Relaxed point defects in GeSn2O6 (P42/mnm)

Each is one defect in a periodic cell, named by the atoms that it adds and removes. Nearby atoms may have rearranged, and its site needn't be the most stable one. Unless it was free, the lattice is the bulk crystal's, which may come from another functional.

Sn in place of one O atom (Ge10O59Sn21, charge +5, atomic moments summing to 0.8 μB), loosely relaxed in r2SCAN:
90
Lattice="0 4.6469 9.2625 9.2939 4.6469 0 -4.6469 9.2939 0" pbc="T T T"
O 1.334 1.409 0.009
O 5.961 6.011 0.044
O -1.322 7.888 0.014
O 3.321 12.547 0.039
Sn 2.429 2.395 1.431
O -0.948 5.47 1.395
O 3.662 5.462 1.388
O 5.54 8.438 1.419
O -3.702 8.478 1.44
O 0.946 8.488 1.393
O 0.928 3.784 1.518
O 5.475 3.791 1.474
O 8.433 5.507 1.467
Sn -2.394 6.909 1.5
Sn 2.31 6.976 1.498
Sn 7.025 7.012 1.515
O -0.924 10.116 1.497
O 3.648 10.113 1.466
Sn 2.191 11.567 1.482
Sn 4.643 4.865 3.008
Sn -0.018 9.062 3.031
Sn 4.641 9.237 3.043
Sn 4.5 13.717 3.003
Sn -0.07 4.782 3.061
O 6.198 6.109 3.188
O 1.353 6.218 3.151
O -1.471 7.716 3.154
O 3.246 7.759 3.151
O 7.894 7.872 3.161
O 5.94 10.804 3.163
O 3.101 12.345 3.162
O 1.136 10.852 3.322
O -1.371 12.336 3.256
Sn -3.189 11.304 4.402
O 3.963 15.02 4.539
O 0.93 3.882 4.604
O -1.096 5.582 4.637
O 3.611 5.578 4.6
Ge 2.317 6.976 4.607
Ge 6.99 7.09 4.606
O 1.021 8.382 4.635
O 5.638 8.363 4.611
O -1.108 10.066 4.596
O 3.591 10.082 4.614
Ge 2.464 11.45 4.623
Ge 6.89 11.56 4.615
Ge -0.254 11.651 4.646
O 0.892 13.058 4.581
O 5.645 13.076 4.579
O 1.148 10.871 5.911
O 1.364 6.177 6.047
O -1.252 12.409 6.006
O 3.142 12.421 6.022
O 1.543 15.401 6.019
O 3.258 7.748 6.065
O -1.512 7.755 6.074
O 7.922 7.82 6.061
O 5.944 10.807 6.059
Sn -0.057 4.73 6.194
Sn -0.042 9.074 6.226
Sn 4.646 9.238 6.177
Sn 4.603 13.832 6.232
Sn -0.008 14.136 6.209
O -3.296 10.684 6.26
Sn 2.297 6.952 7.69
Sn -2.278 11.632 7.721
Sn 2.252 11.619 7.727
Sn 6.893 11.568 7.734
Sn 2.379 16.293 7.714
O 0.952 8.456 7.833
O 5.588 8.467 7.795
O -0.893 10.113 7.765
O 3.689 10.142 7.752
O 8.359 10.143 7.84
O 5.493 13.03 7.839
O -3.71 13.129 7.774
O 0.875 13.119 7.764
O 3.674 14.729 7.803
O -0.979 14.764 7.827
Ge 0.018 4.653 9.243
O -1.308 7.889 9.217
O 3.364 7.911 9.176
Ge 4.646 9.307 9.215
O 3.289 12.535 9.234
Ge -0.032 13.925 9.239
O 1.245 15.347 9.196
O 5.921 15.327 9.222
Ge -0.015 9.279 9.253
O 1.278 10.675 9.251
Ge 4.598 13.933 9.259
